Relaxed structures: R3m MoS2(0001) on F-43m GaN(111)A

4 cells of MoS2(0001) on 4 of GaN(111)A, with [11-20] along [10-1]; the film is strained by +0.1% and +0.1% in the plane and +0.4% along its normal. The learned potential PET-MAD placed the film on the substrate, for up to three pairs of terminations. DFT then relaxed up to 6 Å on each side of the interface, with the rest of the substrate held and the rest of the film rigid, and the same atoms of each slab alone.

The strained slab of R3m MoS2(0001) alone (16 Mo and 32 S atoms), relaxed in r2SCAN+rVV10:
48
Lattice="6.359 0 0 -3.1795 5.5071 0 0 0 35.84" pbc="T T F"
S -0.014 1.839 7.107
S 3.165 1.839 7.108
S -1.605 4.591 7.108
S 1.576 4.591 7.107
Mo 1.575 0.92 8.661
Mo 4.754 0.92 8.661
Mo -0.015 3.673 8.661
Mo 3.165 3.674 8.662
S -0.015 1.839 10.215
S 3.165 1.839 10.214
S -1.604 4.593 10.215
S 1.575 4.594 10.215
S 3.165 0.009 13.255
S 6.344 0.009 13.255
S 1.575 2.762 13.255
S 4.755 2.762 13.255
Mo -0.015 1.844 14.811
Mo 3.165 1.844 14.811
Mo -1.604 4.598 14.811
Mo 1.575 4.598 14.811
S 3.165 0.009 16.365
S 6.344 0.009 16.365
S 1.575 2.762 16.365
S 4.755 2.762 16.365
S 1.575 0.926 19.481
S 4.755 0.926 19.481
S -0.015 3.68 19.481
S 3.165 3.68 19.481
Mo 3.165 0.009 21.037
Mo 6.344 0.009 21.037
Mo 1.575 2.762 21.037
Mo 4.755 2.762 21.037
S 1.575 0.926 22.591
S 4.755 0.926 22.591
S -0.015 3.68 22.591
S 3.165 3.68 22.591
S -0.017 1.854 25.626
S 3.163 1.854 25.626
S -1.606 4.608 25.626
S 1.573 4.608 25.626
Mo 1.573 0.935 27.179
Mo 4.752 0.935 27.179
Mo -0.017 3.688 27.179
Mo 3.163 3.688 27.179
S -0.017 1.853 28.733
S 3.163 1.853 28.733
S -1.606 4.607 28.733
S 1.573 4.607 28.733

The interface (36 Ga, 16 Mo, 36 N and 32 S atoms), relaxed in r2SCAN+rVV10:
120
Lattice="6.359 0 0 -3.1795 5.5071 0 0 0 60.48" pbc="T T F"
Ga -1.561 2.764 6.579
N -1.587 2.752 8.507
N 0.002 0 8.63
N 3.179 0 8.63
N 1.591 2.751 8.631
Ga 1.591 0.917 9.036
Ga 4.771 0.885 9.095
Ga 0.03 3.687 9.098
Ga 3.155 3.686 9.095
N 1.592 0.918 11.102
N 4.771 0.925 11.102
N -0.004 3.667 11.104
N 3.188 3.667 11.102
Ga 0.008 1.832 11.702
Ga 3.177 1.832 11.702
Ga -1.588 4.595 11.702
Ga 1.592 4.589 11.701
N 0 1.836 13.67
N 3.179 1.836 13.67
N -1.59 4.589 13.67
N 1.59 4.589 13.67
Ga 0 0 14.319
Ga 3.179 0 14.319
Ga -1.59 2.754 14.319
Ga 1.59 2.754 14.319
N 0 0 16.266
N 3.179 0 16.266
N -1.59 2.754 16.266
N 1.59 2.754 16.266
Ga 1.59 0.918 16.915
Ga 4.769 0.918 16.915
Ga 0 3.671 16.915
Ga 3.179 3.671 16.915
N 1.59 0.918 18.862
N 4.769 0.918 18.862
N 0 3.671 18.862
N 3.179 3.671 18.862
Ga 0 1.836 19.511
Ga 3.179 1.836 19.511
Ga -1.59 4.589 19.511
Ga 1.59 4.589 19.511
N 0 1.836 21.458
N 3.179 1.836 21.458
N -1.59 4.589 21.458
N 1.59 4.589 21.458
Ga 0 0 22.107
Ga 3.179 0 22.107
Ga -1.59 2.754 22.107
Ga 1.59 2.754 22.107
N 0 0 24.054
N 3.179 0 24.054
N -1.59 2.754 24.054
N 1.59 2.754 24.054
Ga 1.59 0.918 24.703
Ga 4.769 0.918 24.703
Ga 0 3.671 24.703
Ga 3.179 3.671 24.703
N -0.001 3.672 26.639
N 1.587 0.917 26.654
N 4.77 0.917 26.654
N 3.179 3.674 26.654
Ga 3.179 1.836 27.239
Ga -0.001 1.821 27.326
Ga -1.604 4.598 27.328
Ga 1.602 4.597 27.326
N -0.002 1.841 29.262
N 3.178 1.836 29.263
N -1.591 4.59 29.262
N 1.584 4.588 29.262
Ga -1.557 2.776 29.648
Ga -0.003 5.468 29.648
Ga 1.555 2.773 29.651
S 6.355 0.004 32.198
S 3.175 0 32.257
S -1.591 2.759 32.256
S 1.584 2.758 32.256
Mo -0.003 1.811 33.787
Mo 3.176 1.839 33.791
Mo -1.618 4.607 33.787
Mo 1.611 4.606 33.787
S 3.175 0.001 35.335
S -1.592 2.758 35.335
S 1.584 2.758 35.335
S 6.355 0.004 35.356
S 1.585 0.922 38.414
S 4.764 0.922 38.414
S -0.005 3.676 38.414
S 3.174 3.676 38.414
Mo 3.174 0.005 39.969
Mo 6.354 0.005 39.969
Mo 1.585 2.758 39.969
Mo 4.764 2.758 39.969
S 1.585 0.922 41.523
S 4.764 0.922 41.523
S -0.005 3.676 41.523
S 3.174 3.676 41.523
S -0.005 1.84 44.64
S 3.174 1.84 44.64
S -1.595 4.594 44.64
S 1.584 4.594 44.64
Mo 1.585 0.922 46.195
Mo 4.764 0.922 46.195
Mo -0.005 3.676 46.195
Mo 3.174 3.676 46.195
S -0.005 1.84 47.749
S 3.174 1.84 47.749
S -1.595 4.594 47.749
S 1.584 4.594 47.749
S -0.007 0.015 50.784
S 3.172 0.015 50.784
S -1.597 2.768 50.784
S 1.583 2.768 50.784
Mo -0.008 1.849 52.337
Mo 3.172 1.849 52.337
Mo -1.597 4.602 52.337
Mo 1.582 4.602 52.337
S -0.007 0.014 53.891
S 3.172 0.014 53.891
S -1.597 2.767 53.891
S 1.583 2.767 53.891
